Relaxed structures from a DFT study of interstitial Rh in HfO2 (P21/c)

They can include metastable forms, forms that only their symmetry keeps from distorting, and reference structures, such as a clean host or a free molecule. Many lattices were held, and may come from another functional. Learned potentials proposed many of the starting structures, and made any amorphous part.

A supercell with the defect (48 Hf, 96 O and 1 Rh atoms, charge +1), relaxed in r2SCAN:
145
Lattice="-4.2489 10.3633 -5.2169 4.2489 10.3633 5.2169 11.0918 -5.1816 -5.2374" pbc="T T T"
Hf 7.745 5.398 -8.934
O 6.176 6.52 -7.965
O 6.659 3.852 -7.747
O 6.661 9.033 -7.749
O 8.476 0.861 -7.043
O 3.367 6.046 -7.025
O 8.481 6.053 -7.035
O 8.478 11.239 -7.047
Hf 5.101 4.978 -6.763
Hf 5.086 10.149 -6.765
Hf 7.281 2.367 -6.335
Hf 2.188 7.552 -6.311
Hf 7.305 7.564 -6.332
O 8.983 3.446 -6.055
O 9.019 -1.728 -6.043
O 3.945 3.478 -6.022
O -1.207 8.642 -6.028
O 3.913 8.636 -6.049
O 9.022 8.65 -6.047
O 10.845 -3.923 -5.364
O 5.736 6.443 -5.354
O 5.746 11.625 -5.362
O 10.85 11.625 -5.358
O 10.839 1.235 -5.348
O 5.716 1.25 -5.341
O 0.615 6.445 -5.325
O 10.795 6.444 -5.303
O 0.613 11.608 -5.316
O 6.233 9.115 -5.153
O 6.24 3.931 -5.121
O 11.213 3.882 -5.078
O 1.111 9.105 -5.097
O 8.011 1.703 -4.439
O 2.937 6.91 -4.417
O 8.026 6.924 -4.413
O -2.177 12.084 -4.413
O 2.93 12.07 -4.402
O 8.07 12.1 -4.448
Hf 9.768 -2.371 -4.15
Hf 4.671 7.973 -4.171
Hf 9.784 13.185 -4.16
Hf 4.675 2.814 -4.126
Hf 9.703 2.775 -4.139
Hf -0.465 7.986 -4.13
Hf 9.75 8.001 -4.145
Hf -0.459 13.164 -4.127
Hf 4.651 13.167 -4.14
Hf 6.922 10.584 -3.768
Hf 6.855 0.204 -3.698
Hf 11.983 0.217 -3.726
Hf 1.765 5.408 -3.698
Hf 6.867 5.397 -3.711
Hf 1.762 10.556 -3.701
Hf 11.987 10.581 -3.714
Hf 6.87 15.759 -3.696
Hf 11.761 5.369 -3.593
O 8.623 9.528 -3.452
O 8.589 -0.865 -3.436
O 3.48 4.321 -3.418
O 8.585 4.32 -3.415
O -1.624 9.501 -3.408
O 3.526 9.505 -3.437
O 3.479 14.669 -3.413
O 8.59 14.672 -3.432
O 5.359 11.692 -2.781
O 5.298 1.329 -2.714
O 10.419 1.338 -2.745
O 0.184 6.521 -2.714
O 5.292 6.513 -2.731
O 10.317 6.552 -2.675
O 0.222 11.692 -2.685
O 10.413 11.703 -2.745
O 5.295 16.874 -2.712
O 5.889 8.993 -2.569
O 5.78 -1.338 -2.496
O 0.68 3.842 -2.51
O 5.792 3.841 -2.499
O 10.846 3.853 -2.464
O 0.69 9.037 -2.47
O 10.914 9.032 -2.512
O 0.671 14.212 -2.493
O 5.785 14.207 -2.499
O 2.489 0.863 -1.816
O 7.616 0.873 -1.812
O 7.582 6.017 -1.793
O 12.679 6.041 -1.807
O 2.492 6.052 -1.796
O 7.62 11.225 -1.829
O 2.601 11.28 -1.824
O 2.495 16.407 -1.799
Hf 4.444 10.176 -1.652
Hf 4.211 -0.216 -1.527
Hf -0.9 4.955 -1.526
Hf 4.218 4.964 -1.53
Hf 9.283 4.961 -1.476
Hf -0.911 10.135 -1.496
Hf 9.338 10.148 -1.533
Hf -0.903 15.341 -1.527
Hf 4.221 15.328 -1.518
Hf 1.33 2.377 -1.094
Hf 6.421 2.36 -1.084
Hf 11.554 2.378 -1.104
Hf 1.291 7.539 -1.085
Hf 6.455 7.544 -1.099
Hf 11.535 7.571 -1.074
Hf 1.282 12.779 -1.073
Hf 6.502 12.769 -1.105
Hf 1.324 17.926 -1.097
O 3.096 8.598 -0.881
O 8.135 3.445 -0.796
O 3.051 3.451 -0.81
O 13.275 3.475 -0.842
O 8.179 8.62 -0.831
O 3.036 13.807 -0.803
O 4.992 11.663 -0.166
O 4.868 6.438 -0.112
O 9.972 6.43 -0.091
Rh 2.557 10.363 -0.003
O 0.25 3.918 0.102
O 5.355 3.92 0.114
O 10.46 3.92 0.118
O 5.411 9.101 0.059
O 10.469 9.102 0.11
O 0.245 14.289 0.105
O 5.365 14.31 0.104
O 0.252 19.482 0.092
O 2.077 6.92 0.796
O 7.183 6.895 0.803
O 12.292 6.909 0.805
O 7.222 12.098 0.811
O 2.062 17.275 0.802
O 2.018 12.128 0.874
Hf 3.832 7.947 1.067
Hf 8.9 7.98 1.088
Hf 3.822 13.187 1.079
Hf 6.016 5.385 1.52
Hf 6.024 10.592 1.489
O 2.618 4.32 1.792
O 2.512 9.447 1.818
O 7.724 9.492 1.791
O 2.621 14.674 1.789
O 4.442 6.514 2.486
O 4.424 11.689 2.463
O 4.891 9.034 2.678
Hf 3.351 10.17 3.695
